Relaxed surfaces of CsCoNi2O6 (Cmcm)

Miller indices refer to the conventional cell with roughly a = 8.4 Å, b = 4.8 Å, c = 14.2 Å. A slab's termination, or an adsorbate's site, needn't be the most stable one. Unless it was free, the lattice is the bulk crystal's, which may come from another functional.

A (001) slab (4 Co, 4 Cs, 8 Ni and 24 O atoms), relaxed in r2SCAN+U:
40
Lattice="4.829 0 0 0 8.3679 0 0 0 30.5196" pbc="T T F"
Cs 3.256 0 8.497
O 1.62 0 10.776
O 4.014 1.407 10.773
O 1.604 2.757 10.754
O 4.053 4.184 10.752
O 1.604 5.611 10.754
O 4.014 6.961 10.773
Ni 2.411 1.401 11.739
Ni 0.005 2.794 11.712
Co 2.419 4.184 11.698
Ni 0.005 5.574 11.712
Ni 2.411 6.966 11.739
Co 4.826 0 11.752
O 3.201 0 12.709
O 0.815 1.426 12.698
O 3.228 2.777 12.678
O 0.788 4.184 12.664
O 3.228 5.591 12.678
O 0.815 6.942 12.698
Cs 3.968 4.184 15.248
Cs 1.554 0 15.271
O 0.814 1.407 17.842
O 3.23 2.758 17.822
O 0.786 4.184 17.811
O 3.23 5.61 17.822
O 0.814 6.96 17.842
O 3.202 0 17.855
Co 0.005 0 18.822
Ni 2.419 1.39 18.808
Ni 4.826 2.782 18.781
Co 2.411 4.184 18.767
Ni 4.826 5.585 18.781
Ni 2.419 6.978 18.808
O 1.599 2.777 19.747
O 4.034 4.184 19.744
O 1.599 5.591 19.747
O 1.638 0 19.768
O 4.018 1.427 19.766
O 4.018 6.941 19.766
Cs 0.841 4.184 22.023

A (001) slab (2 Co, 2 Cs, 4 Ni and 12 O atoms), relaxed in r2SCAN+U with the first 7 atoms held:
20
Lattice="4.8307 0 0 -2.417 4.1825 0 0 0 27.9472" pbc="T T F"
Co 0 0 11.725
Ni 2.416 1.394 11.725
Ni -0.002 2.789 11.725
O 4.01 1.413 12.687
O 1.6 2.772 12.686
O -0.783 4.179 12.687
Cs 0.776 1.345 15.26
Cs 1.624 2.815 8.513
O 3.201 0.01 10.74
O 0.808 1.4 10.741
O -1.593 2.777 10.74
O 4.004 1.39 17.722
O 1.596 2.766 17.722
O -0.8 4.163 17.722
Ni 2.407 1.379 18.689
Ni -0.01 2.774 18.689
Co 2.404 4.166 18.708
O 0.803 1.392 19.62
O 3.218 2.76 19.624
O 0.78 4.167 19.624

A (001) slab (8 Co, 8 Cs, 16 Ni and 48 O atoms), relaxed in r2SCAN+U:
80
Lattice="8.365 0 0 -0.0038 9.6613 0 0 0 30.5196" pbc="T T F"
Cs 7.015 4.17 8.485
Cs 2.793 9.597 8.452
O 4.174 0.82 10.771
O 1.423 0.85 10.773
O 6.952 0.862 10.76
O 0.004 3.236 10.767
O 2.77 3.261 10.755
O 5.596 3.271 10.767
O 1.403 5.686 10.758
O 4.191 5.653 10.756
O 6.952 5.69 10.771
O 0.001 8.074 10.756
O 2.767 8.107 10.778
O 5.588 8.105 10.759
Ni 5.58 0.039 11.719
Co 8.363 0.038 11.72
Ni 6.972 2.45 11.735
Ni 1.4 2.457 11.725
Co 4.178 2.457 11.725
Co 0.003 4.873 11.734
Ni 2.789 4.87 11.705
Ni 5.572 4.874 11.734
Ni 1.386 7.283 11.721
Co 4.185 7.282 11.722
Ni 6.969 7.294 11.714
Ni 2.789 0.038 11.76
O 5.597 1.635 12.688
O 2.773 1.651 12.7
O 8.361 1.67 12.69
O 1.418 4.049 12.681
O 4.175 4.09 12.681
O 6.957 4.057 12.699
O 2.771 6.463 12.678
O 5.594 6.47 12.685
O 8.361 6.51 12.683
O 1.402 8.877 12.699
O 4.184 8.915 12.698
O 6.95 8.887 12.676
Cs 1.336 5.648 15.249
Cs 1.338 0.817 15.27
Cs 5.529 3.228 15.257
Cs 5.527 8.059 15.262
O 2.772 1.632 17.841
O 5.595 1.639 17.834
O 8.363 1.68 17.836
O 1.403 4.046 17.821
O 4.186 4.084 17.821
O 6.952 4.057 17.843
O 2.771 6.482 17.82
O 5.595 6.466 17.831
O 8.359 6.501 17.83
O 1.416 8.88 17.839
O 4.173 8.921 17.839
O 6.955 8.888 17.821
Co 0.005 0.042 18.786
Ni 2.791 0.039 18.814
Ni 5.574 0.044 18.786
Ni 1.388 2.452 18.798
Co 4.187 2.451 18.797
Ni 6.971 2.464 18.806
Ni 2.788 4.868 18.759
Ni 5.578 4.87 18.8
Co 8.361 4.869 18.8
Ni 1.398 7.288 18.795
Co 4.176 7.288 18.795
Ni 6.97 7.28 18.785
O 6.954 0.86 19.748
O 2.769 3.277 19.742
O 1.421 5.681 19.747
O 4.172 5.65 19.748
O 4.193 0.823 19.763
O 1.405 0.856 19.762
O 0.003 3.243 19.763
O 5.59 3.275 19.761
O 6.95 5.693 19.76
O 0.002 8.067 19.753
O 2.769 8.091 19.764
O 5.594 8.101 19.753
Cs 7.013 9 22.035
Cs 2.795 4.767 22.068
